Relaxed structures: In0.1875Al0.75Ga0.0625As/In0.25Ga0.75As0.8125P0.1875 on GaAs(001)

Each layer is strained to the substrate's lattice, and an alloy is one quasirandom cell.

A superlattice of the two layers (Al18As43Ga19In11P5), relaxed in r2SCAN:
96
Lattice="7.9917 0 0 0 7.9917 0 0 0 34.8338" pbc="T T T"
In 7.943 0.024 0.726
Ga 7.953 3.977 0.719
Al 4.007 4.009 0.78
Al 4.026 7.976 0.816
As 1.984 3.981 2.145
As 5.982 4.012 2.208
As 2.062 0.014 2.252
As 5.911 7.983 2.34
Al 2.016 2.028 3.639
Al 2.006 5.964 3.59
Al 5.962 2.036 3.669
Al 5.971 5.961 3.686
As 0.004 2.097 5.022
As 0.027 5.895 4.999
As 3.98 2.008 5.123
As 3.952 5.982 5.083
Al 0.027 4.01 6.53
Al 3.969 4.012 6.526
In 0.026 7.98 6.535
Al 3.964 7.973 6.532
As 5.987 4.097 7.888
As 2.008 3.997 7.991
As 5.892 7.892 8.004
As 2.094 0.003 8.107
Al 2.027 2.035 9.467
In 5.963 2.034 9.463
Al 2.023 5.96 9.467
Al 5.966 5.956 9.462
As 0 5.9 10.843
As 0.099 2.089 10.933
As 3.994 5.974 10.929
As 3.891 2.011 11.02
Ga 0.025 4.016 12.411
Al 3.982 4.011 12.392
In 0.031 7.967 12.422
Al 3.974 7.971 12.369
As 5.976 3.992 13.803
As 5.873 0.005 13.874
As 2.029 4.018 13.856
As 2.132 7.974 13.951
Al 5.943 5.981 15.237
Al 2.057 2.025 15.295
Al 5.949 2.012 15.263
Al 2.065 5.97 15.332
As 7.987 2.007 16.578
As 7.966 5.984 16.555
As 4.017 2.017 16.795
As 4.047 5.973 16.795
Ga 4.067 3.997 18.247
In 7.917 4.011 18.216
Ga 4.029 7.988 18.222
In 7.973 7.976 18.184
As 2.088 4.076 19.634
P 5.896 3.985 19.745
As 2.083 7.907 19.687
As 5.922 0.017 19.771
Ga 5.946 5.937 21.102
Ga 2.048 5.959 21.142
In 1.988 2.025 21.186
Ga 5.981 2.063 21.155
As 7.98 5.891 22.475
P 7.874 2.114 22.568
As 4.012 5.974 22.607
As 4.091 2.008 22.686
In 7.97 0.023 23.979
Ga 7.925 3.98 24.019
Ga 4.022 7.973 24.026
Ga 4.054 4.005 24.066
As 2.004 3.989 25.409
P 5.983 4.003 25.435
As 2.094 0.003 25.498
As 5.902 7.983 25.526
Ga 5.948 2.062 26.834
Ga 5.956 5.927 26.826
Ga 2.052 2.025 26.878
Ga 2.052 5.962 26.869
As 7.976 5.967 28.146
As 7.981 2.021 28.169
As 4.034 5.961 28.347
As 4.018 2.029 28.365
In 7.961 7.976 29.746
Ga 4.055 4.001 29.824
In 7.928 4.01 29.817
Ga 4.036 7.985 29.766
As 2.096 4.076 31.236
As 2.087 7.911 31.226
As 5.913 0.014 31.334
P 5.887 3.99 31.32
Ga 5.971 2.062 32.72
Ga 5.937 5.941 32.677
Ga 2.052 5.988 32.708
In 2 2.002 32.76
As 7.98 5.905 34.035
P 7.872 2.101 34.123
As 4.005 5.999 34.192
As 4.098 1.991 34.276
